Relaxed structures from a DFT study of C2H4 adsorbed on Rh(111) precovered with 6.0 CH3C per nm²

They can include metastable forms and reference structures, such as a clean host or a free molecule. Learned potentials proposed many of the starting structures, and made any amorphous part.

A slab (C14H22Rh64), relaxed in rev-vdW-DF2 with the first 32 atoms held:
100
Lattice="10.7803 0 0 -5.3901 9.336 0 0 0 22.5" pbc="T T F"
Rh 0 1.556 6
Rh 2.695 1.556 6
Rh 5.39 1.556 6
Rh 8.085 1.556 6
Rh -1.347 3.89 6
Rh 1.347 3.89 6
Rh 4.043 3.89 6
Rh 6.738 3.89 6
Rh -2.695 6.224 6
Rh 0 6.224 6
Rh 2.695 6.224 6
Rh 5.39 6.224 6
Rh -4.043 8.558 6
Rh -1.348 8.558 6
Rh 1.348 8.558 6
Rh 4.043 8.558 6
Rh 1.347 0.778 8.2
Rh 4.043 0.778 8.2
Rh 6.738 0.778 8.2
Rh 9.433 0.778 8.2
Rh 0 3.112 8.2
Rh 2.695 3.112 8.2
Rh 5.39 3.112 8.2
Rh 8.085 3.112 8.2
Rh -1.347 5.446 8.2
Rh 1.347 5.446 8.2
Rh 4.043 5.446 8.2
Rh 6.738 5.446 8.2
Rh -2.695 7.78 8.2
Rh 0 7.78 8.2
Rh 2.695 7.78 8.2
Rh 5.39 7.78 8.2
Rh 4.027 2.337 10.349
Rh 5.393 4.667 10.343
Rh 8.086 4.657 10.346
Rh 4.047 7.009 10.348
Rh -0.005 0.013 10.391
Rh 2.693 0.003 10.372
Rh 5.398 0.005 10.352
Rh -1.334 2.331 10.396
Rh 1.342 2.327 10.388
Rh 6.749 2.332 10.389
Rh -0.002 4.665 10.364
Rh 2.689 4.66 10.386
Rh -1.362 7.006 10.356
Rh 1.346 6.991 10.358
Rh 6.729 7.009 10.382
Rh 2.694 9.334 10.366
Rh 8.057 1.522 12.647
Rh 2.687 1.581 12.626
Rh -1.377 3.886 12.617
Rh 1.317 3.931 12.632
Rh 4.084 3.873 12.602
Rh 6.73 3.944 12.604
Rh 5.337 6.201 12.599
Rh 0.053 6.251 12.618
Rh -1.365 8.49 12.619
Rh 4.056 8.535 12.615
Rh -4.015 8.56 12.643
Rh 1.279 8.599 12.612
Rh 5.386 1.552 12.692
Rh -2.697 6.237 12.693
Rh 2.677 6.222 12.7
Rh -0.014 1.554 12.758
C 6.738 0.739 13.919
C 4.002 2.381 13.878
C 8.069 4.619 13.881
C 1.291 5.451 13.923
C 4.089 7.012 13.884
C -2.693 7.825 13.923
C -0.687 1.341 14.836
C 0.653 1.771 14.836
H 9.861 0.301 15.067
H 1.448 1.06 15.066
H 9.299 2.054 15.06
H 0.886 2.813 15.057
C 6.77 0.614 15.403
C 3.964 2.504 15.364
C 7.978 4.533 15.367
C 1.16 5.473 15.408
C 4.22 6.996 15.37
C -2.601 7.907 15.408
H 7.677 0.084 15.737
H 3.06 3.042 15.693
H 4.844 3.065 15.722
H 7.926 3.483 15.703
H 0.262 4.918 15.73
H 7.07 5.047 15.729
H 4.3 5.957 15.737
H 5.125 7.541 15.689
H -2.568 8.957 15.747
H 5.893 0.047 15.76
H 1.068 6.51 15.774
H -1.684 7.408 15.769
H 3.971 1.515 15.853
H 6.756 1.603 15.894
H -1.929 5.002 15.853
H 2.038 5.019 15.899
H -3.465 7.423 15.894
H 3.346 7.461 15.859

A slab (C14H22Rh64), relaxed in rev-vdW-DF2 with the first 32 atoms held:
100
Lattice="10.7803 0 0 -5.3901 9.336 0 0 0 22.5" pbc="T T F"
Rh 0 1.556 6
Rh 2.695 1.556 6
Rh 5.39 1.556 6
Rh 8.085 1.556 6
Rh -1.347 3.89 6
Rh 1.347 3.89 6
Rh 4.043 3.89 6
Rh 6.738 3.89 6
Rh -2.695 6.224 6
Rh 0 6.224 6
Rh 2.695 6.224 6
Rh 5.39 6.224 6
Rh -4.043 8.558 6
Rh -1.348 8.558 6
Rh 1.348 8.558 6
Rh 4.043 8.558 6
Rh 1.347 0.778 8.2
Rh 4.043 0.778 8.2
Rh 6.738 0.778 8.2
Rh 9.433 0.778 8.2
Rh 0 3.112 8.2
Rh 2.695 3.112 8.2
Rh 5.39 3.112 8.2
Rh 8.085 3.112 8.2
Rh -1.347 5.446 8.2
Rh 1.347 5.446 8.2
Rh 4.043 5.446 8.2
Rh 6.738 5.446 8.2
Rh -2.695 7.78 8.2
Rh 0 7.78 8.2
Rh 2.695 7.78 8.2
Rh 5.39 7.78 8.2
Rh 5.382 0.005 10.348
Rh -0.013 4.675 10.348
Rh 8.089 0.003 10.388
Rh 1.337 2.326 10.387
Rh 4.039 2.331 10.391
Rh 6.749 2.32 10.363
Rh 9.435 2.322 10.362
Rh 2.695 4.66 10.362
Rh 5.406 4.663 10.356
Rh 8.078 4.677 10.367
Rh -1.343 7.004 10.381
Rh 1.365 7.007 10.359
Rh 4.059 6.996 10.392
Rh 6.729 7.006 10.365
Rh -2.688 9.326 10.357
Rh 5.386 9.334 10.367
Rh 5.419 1.546 12.611
Rh -0.075 1.55 12.647
Rh 2.656 1.587 12.636
Rh 8.105 1.652 12.619
Rh -1.354 3.925 12.599
Rh 1.37 3.914 12.628
Rh 6.69 3.86 12.587
Rh -0.021 6.187 12.623
Rh 2.64 6.271 12.612
Rh -4.05 8.627 12.596
Rh -1.353 8.605 12.603
Rh 3.999 8.563 12.637
Rh 4.008 3.893 12.697
Rh -2.668 6.264 12.731
Rh 1.342 8.554 12.717
Rh 5.42 6.224 12.773
C 5.324 0.043 13.883
C 2.614 3.096 13.924
C 5.422 4.56 13.921
C -1.292 5.409 13.917
C -3.995 7.181 13.919
C 2.723 7.739 13.924
C -0.741 1.596 14.687
C 8.581 1.78 14.679
H 8.224 2.757 15.026
H 10.399 0.645 15.104
H 7.988 0.959 15.096
H -0.176 2.459 15.061
C 5.187 0.084 15.368
C 2.532 3.082 15.411
C 5.595 4.357 15.386
C -1.141 5.347 15.398
C -3.953 7.48 15.383
C 2.807 7.559 15.402
H 5.462 3.292 15.636
H -3.175 8.236 15.588
H 4.216 0.521 15.653
H 6.609 4.645 15.707
H -0.177 4.882 15.669
H 3.678 6.932 15.656
H 5.861 7.888 15.725
H 5.988 0.688 15.831
H 1.654 2.512 15.755
H 2.457 4.11 15.809
H -1.174 6.358 15.84
H 1.901 7.056 15.783
H -0.147 8.403 15.794
H 3.425 2.612 15.854
H -1.945 4.749 15.864
H 2.916 8.52 15.935
H 4.867 4.944 15.975
H -3.726 6.59 15.99

A slab (C14H22Rh64), relaxed in rev-vdW-DF2 with the first 32 atoms held:
100
Lattice="10.7803 0 0 -5.3901 9.336 0 0 0 22.5" pbc="T T F"
Rh 0 1.556 6
Rh 2.695 1.556 6
Rh 5.39 1.556 6
Rh 8.085 1.556 6
Rh -1.347 3.89 6
Rh 1.347 3.89 6
Rh 4.043 3.89 6
Rh 6.738 3.89 6
Rh -2.695 6.224 6
Rh 0 6.224 6
Rh 2.695 6.224 6
Rh 5.39 6.224 6
Rh -4.043 8.558 6
Rh -1.348 8.558 6
Rh 1.348 8.558 6
Rh 4.043 8.558 6
Rh 1.347 0.778 8.2
Rh 4.043 0.778 8.2
Rh 6.738 0.778 8.2
Rh 9.433 0.778 8.2
Rh 0 3.112 8.2
Rh 2.695 3.112 8.2
Rh 5.39 3.112 8.2
Rh 8.085 3.112 8.2
Rh -1.347 5.446 8.2
Rh 1.347 5.446 8.2
Rh 4.043 5.446 8.2
Rh 6.738 5.446 8.2
Rh -2.695 7.78 8.2
Rh 0 7.78 8.2
Rh 2.695 7.78 8.2
Rh 5.39 7.78 8.2
Rh 8.088 0.003 10.346
Rh 1.33 7.003 10.346
Rh 5.392 0.004 10.388
Rh 1.353 2.33 10.366
Rh 4.051 2.315 10.364
Rh 6.739 2.327 10.376
Rh 9.425 2.335 10.389
Rh 0 4.671 10.374
Rh 2.701 4.673 10.36
Rh 5.393 4.675 10.366
Rh 8.068 4.665 10.362
Rh -4.042 7.002 10.389
Rh -1.347 7.007 10.387
Rh 4.052 6.997 10.375
Rh -2.699 9.329 10.366
Rh 5.375 9.331 10.351
Rh 8.022 1.525 12.515
Rh 2.731 1.61 12.518
Rh 1.313 3.848 12.621
Rh 4.002 3.898 12.612
Rh 6.777 3.9 12.615
Rh 5.315 6.197 12.642
Rh 0.039 6.254 12.631
Rh -1.415 8.563 12.631
Rh 1.36 8.587 12.597
Rh 4.053 8.61 12.594
Rh -0.003 1.576 12.719
Rh -1.332 3.902 12.723
Rh -2.697 6.244 12.705
Rh 2.695 6.231 12.693
Rh -4.062 8.559 12.718
Rh 5.372 1.569 12.752
C 8.044 4.654 13.932
C 4.034 5.38 13.92
C 1.316 7.084 13.879
C 5.301 9.318 13.932
C 0.055 3.15 13.966
C -2.69 7.811 13.961
C 4.76 1.21 14.803
C 5.953 1.963 14.805
H 4.797 0.149 15.047
H 6.904 1.472 15.04
H 3.807 1.705 15.024
H 5.914 3.027 15.034
C 0.241 3.227 15.44
C 7.985 4.596 15.419
C 4.054 5.277 15.406
C 1.283 7.194 15.366
C -2.64 7.87 15.447
C 5.101 9.234 15.406
H 9.538 0.378 15.691
H 1.192 2.75 15.734
H 2.177 7.726 15.737
H 0.396 7.755 15.704
H 5.066 8.181 15.733
H 8.002 3.554 15.777
H 0.268 4.278 15.773
H 3.157 4.747 15.771
H 4.937 4.719 15.757
H 7.069 5.078 15.801
H 1.258 6.199 15.842
H -1.728 7.387 15.836
H -2.655 8.914 15.803
H -1.932 5.117 15.864
H 4.075 6.274 15.88
H -3.507 7.353 15.888
H 0.524 0.398 15.958
H -0.577 2.723 15.983

A slab (C14H22Rh64), relaxed in rev-vdW-DF2 with the first 32 atoms held:
100
Lattice="10.7803 0 0 -5.3901 9.336 0 0 0 22.5" pbc="T T F"
Rh 0 1.556 6
Rh 2.695 1.556 6
Rh 5.39 1.556 6
Rh 8.085 1.556 6
Rh -1.347 3.89 6
Rh 1.347 3.89 6
Rh 4.043 3.89 6
Rh 6.738 3.89 6
Rh -2.695 6.224 6
Rh 0 6.224 6
Rh 2.695 6.224 6
Rh 5.39 6.224 6
Rh -4.043 8.558 6
Rh -1.348 8.558 6
Rh 1.348 8.558 6
Rh 4.043 8.558 6
Rh 1.347 0.778 8.2
Rh 4.043 0.778 8.2
Rh 6.738 0.778 8.2
Rh 9.433 0.778 8.2
Rh 0 3.112 8.2
Rh 2.695 3.112 8.2
Rh 5.39 3.112 8.2
Rh 8.085 3.112 8.2
Rh -1.347 5.446 8.2
Rh 1.347 5.446 8.2
Rh 4.043 5.446 8.2
Rh 6.738 5.446 8.2
Rh -2.695 7.78 8.2
Rh 0 7.78 8.2
Rh 2.695 7.78 8.2
Rh 5.39 7.78 8.2
Rh 4.033 2.337 10.347
Rh 8.065 4.667 10.343
Rh 5.397 0.006 10.377
Rh 8.09 0.006 10.385
Rh -1.345 2.338 10.371
Rh 1.348 2.336 10.382
Rh 6.738 2.341 10.394
Rh 0.003 4.669 10.374
Rh 2.688 4.669 10.361
Rh 5.395 4.664 10.37
Rh -1.348 7.008 10.36
Rh 1.351 6.998 10.355
Rh 4.059 7.001 10.374
Rh 6.727 7 10.389
Rh -2.69 9.329 10.365
Rh 5.373 9.33 10.355
Rh 2.72 1.562 12.604
Rh 8.017 1.557 12.645
Rh -1.37 3.873 12.611
Rh 1.305 3.864 12.643
Rh 4.021 3.892 12.598
Rh 6.787 3.969 12.617
Rh -2.67 6.234 12.615
Rh 0.018 6.239 12.64
Rh 2.719 6.224 12.592
Rh 5.343 6.152 12.642
Rh -1.403 8.537 12.603
Rh 4.098 8.561 12.611
Rh 5.385 1.547 12.713
Rh -0.006 1.571 12.711
Rh -4.026 8.558 12.725
Rh 1.355 8.568 12.699
C 3.958 2.375 13.878
C -0.056 3.194 13.918
C 1.388 6.926 13.873
C -2.623 7.738 13.922
C 5.352 9.318 13.936
C 6.75 0.79 13.962
C 6.6 4.56 14.666
C 5.538 5.574 14.68
H 7.583 4.893 15.024
H 4.554 5.228 15.024
H 6.335 3.577 15.074
H 5.804 6.543 15.118
C 6.822 0.807 15.448
C 3.775 2.425 15.357
C -0.184 3.339 15.396
C 1.519 6.782 15.353
C -2.439 7.692 15.399
C 5.259 9.302 15.422
H 2.831 2.941 15.603
H 1.558 5.716 15.633
H -1.486 7.195 15.646
H -0.224 4.405 15.675
H 2.451 7.256 15.707
H 7.686 0.224 15.805
H 9.788 0.562 15.763
H 3.737 1.407 15.782
H 6.924 1.835 15.836
H -1.116 2.866 15.753
H 5.134 8.276 15.808
H -2.42 8.709 15.827
H 0.778 0.395 15.877
H 5.912 0.365 15.89
H 0.662 2.872 15.93
H 4.595 2.968 15.858
H -3.248 7.132 15.901
H 0.674 7.253 15.886

A slab (C14H22Rh64), relaxed in rev-vdW-DF2 with the first 32 atoms held:
100
Lattice="10.7803 0 0 -5.3901 9.336 0 0 0 22.5" pbc="T T F"
Rh 0 1.556 6
Rh 2.695 1.556 6
Rh 5.39 1.556 6
Rh 8.085 1.556 6
Rh -1.347 3.89 6
Rh 1.347 3.89 6
Rh 4.043 3.89 6
Rh 6.738 3.89 6
Rh -2.695 6.224 6
Rh 0 6.224 6
Rh 2.695 6.224 6
Rh 5.39 6.224 6
Rh -4.043 8.558 6
Rh -1.348 8.558 6
Rh 1.348 8.558 6
Rh 4.043 8.558 6
Rh 1.347 0.778 8.2
Rh 4.043 0.778 8.2
Rh 6.738 0.778 8.2
Rh 9.433 0.778 8.2
Rh 0 3.112 8.2
Rh 2.695 3.112 8.2
Rh 5.39 3.112 8.2
Rh 8.085 3.112 8.2
Rh -1.347 5.446 8.2
Rh 1.347 5.446 8.2
Rh 4.043 5.446 8.2
Rh 6.738 5.446 8.2
Rh -2.695 7.78 8.2
Rh 0 7.78 8.2
Rh 2.695 7.78 8.2
Rh 5.39 7.78 8.2
Rh 10.769 0.004 10.343
Rh 1.34 7.011 10.35
Rh 5.395 0.008 10.393
Rh 1.355 2.338 10.359
Rh 4.04 2.332 10.356
Rh 6.734 2.337 10.351
Rh 9.426 2.339 10.38
Rh -2.677 4.643 10.378
Rh 0.007 4.665 10.369
Rh 2.68 4.663 10.41
Rh 5.385 4.658 10.379
Rh -4.036 6.997 10.367
Rh -1.348 7.01 10.371
Rh 4.049 6.995 10.379
Rh -2.688 9.333 10.377
Rh 2.699 9.335 10.354
Rh 8.074 1.546 12.582
Rh 0.002 1.559 12.591
Rh 2.695 1.588 12.586
Rh 1.263 3.848 12.618
Rh 6.781 3.917 12.634
Rh -1.322 3.951 12.631
Rh -2.738 6.228 12.629
Rh 0.012 6.239 12.618
Rh 5.352 6.174 12.638
Rh -1.404 8.545 12.642
Rh 1.351 8.572 12.587
Rh 4.045 8.591 12.615
Rh 5.372 1.572 12.72
Rh 4.011 3.918 12.733
Rh 2.694 6.244 12.726
Rh -4.053 8.553 12.699
C 10.721 0.054 13.877
C 3.915 2.3 13.927
C 6.849 2.355 13.867
C 1.273 7.09 13.883
C -2.698 7.73 13.921
C 4.064 5.494 13.972
C 0.696 3.774 14.665
C -0.731 4.112 14.679
H 0.919 2.757 15.005
H -0.98 5.124 15.024
H -1.386 3.358 15.129
H 1.388 4.513 15.088
C 10.618 0.141 15.362
C 3.765 2.16 15.404
C 6.977 2.311 15.356
C 1.176 7.295 15.358
C -2.672 7.622 15.407
C 4.191 5.578 15.452
H 0.323 7.954 15.591
H 9.682 0.644 15.658
H 3.982 1.123 15.711
H 8.034 2.227 15.653
H 2.738 2.406 15.719
H -1.778 7.072 15.748
H 2.091 7.778 15.741
H 0.685 0.706 15.789
H 6.448 1.435 15.766
H 6.576 3.223 15.83
H 5.145 5.136 15.787
H 4.168 6.629 15.784
H -3.56 7.075 15.769
H 5.236 8.472 15.817
H 1.035 6.345 15.905
H -2.665 8.617 15.884
H 4.445 2.826 15.954
H 3.367 5.047 15.961
